Relaxed structures: Im-3m Na(110) on P63/mmc Sr(0001)

6 cells of Na(110) on 5 of Sr(0001), with [1-1-1] along [1-100]; the film is strained by +4.3% and +2.2% in the plane and −2.5% along its normal. The learned potential PET-MAD placed the film on the substrate, for up to three pairs of terminations. DFT then relaxed up to 6 Å on each side of the interface, with the rest of the substrate held and the rest of the film rigid, and the same atoms of each slab alone.

The interface (Na24Sr20), relaxed in r2SCAN+rVV10:
44
Lattice="0 7.4053 0 -10.6886 -3.7027 0 0 0 35.84" pbc="T T F"
Sr -10.68 -1.231 6.72
Sr -6.404 -1.231 6.72
Sr -8.542 2.471 6.72
Sr -4.266 2.471 6.72
Sr -2.129 6.174 6.72
Sr -8.543 -2.46 10.168
Sr -10.681 1.243 10.168
Sr -6.405 1.243 10.168
Sr -2.13 1.243 10.168
Sr -4.267 4.946 10.168
Sr -6.43 -1.25 13.67
Sr -8.559 2.469 13.671
Sr -4.27 2.481 13.686
Sr -0.001 2.473 13.692
Sr -2.158 6.196 13.696
Sr -6.431 1.206 17.123
Sr -0.052 5.014 17.139
Sr -8.591 -2.442 17.22
Sr -2.126 1.276 17.211
Sr -4.374 4.918 17.205
Na -6.548 -1.019 20.433
Na -7.094 2.849 20.444
Na -10.63 3.634 20.443
Na -10.131 -0.27 20.467
Na -3.688 1.442 20.527
Na -2.808 5.056 20.519
Na -8.615 -2.365 23.303
Na -8.617 1.336 23.326
Na -1.506 2.574 23.306
Na -5.034 3.863 23.287
Na -5.053 0.123 23.44
Na -1.482 6.289 23.465
Na -10.401 -3.57 26.239
Na -6.838 -1.101 26.239
Na -10.401 0.133 26.239
Na -3.275 1.367 26.239
Na -6.838 2.601 26.239
Na -3.275 5.07 26.239
Na -8.619 -2.331 29.12
Na -5.056 0.137 29.12
Na -8.619 1.371 29.12
Na -1.493 2.606 29.12
Na -5.056 3.84 29.12
Na -1.493 6.308 29.12

The strained slab of Im-3m Na(110) alone (Na24), relaxed in r2SCAN+rVV10:
24
Lattice="0 7.4053 0 -10.6886 -3.7027 0 0 0 22.4" pbc="T T F"
Na -10.409 -3.551 6.905
Na -6.838 -1.107 6.899
Na -10.397 0.146 6.901
Na -3.284 1.371 6.906
Na -6.848 2.611 6.903
Na -3.273 5.069 6.912
Na -8.617 -2.335 9.733
Na -5.073 0.136 9.733
Na -8.628 1.374 9.739
Na -1.494 2.605 9.729
Na -5.059 3.833 9.733
Na -1.5 6.309 9.738
Na -10.401 -3.57 12.62
Na -6.838 -1.101 12.62
Na -10.401 0.133 12.62
Na -3.275 1.367 12.62
Na -6.838 2.601 12.62
Na -3.275 5.07 12.62
Na -8.619 -2.331 15.501
Na -5.056 0.137 15.501
Na -8.619 1.371 15.501
Na -1.493 2.606 15.501
Na -5.056 3.84 15.501
Na -1.493 6.308 15.501
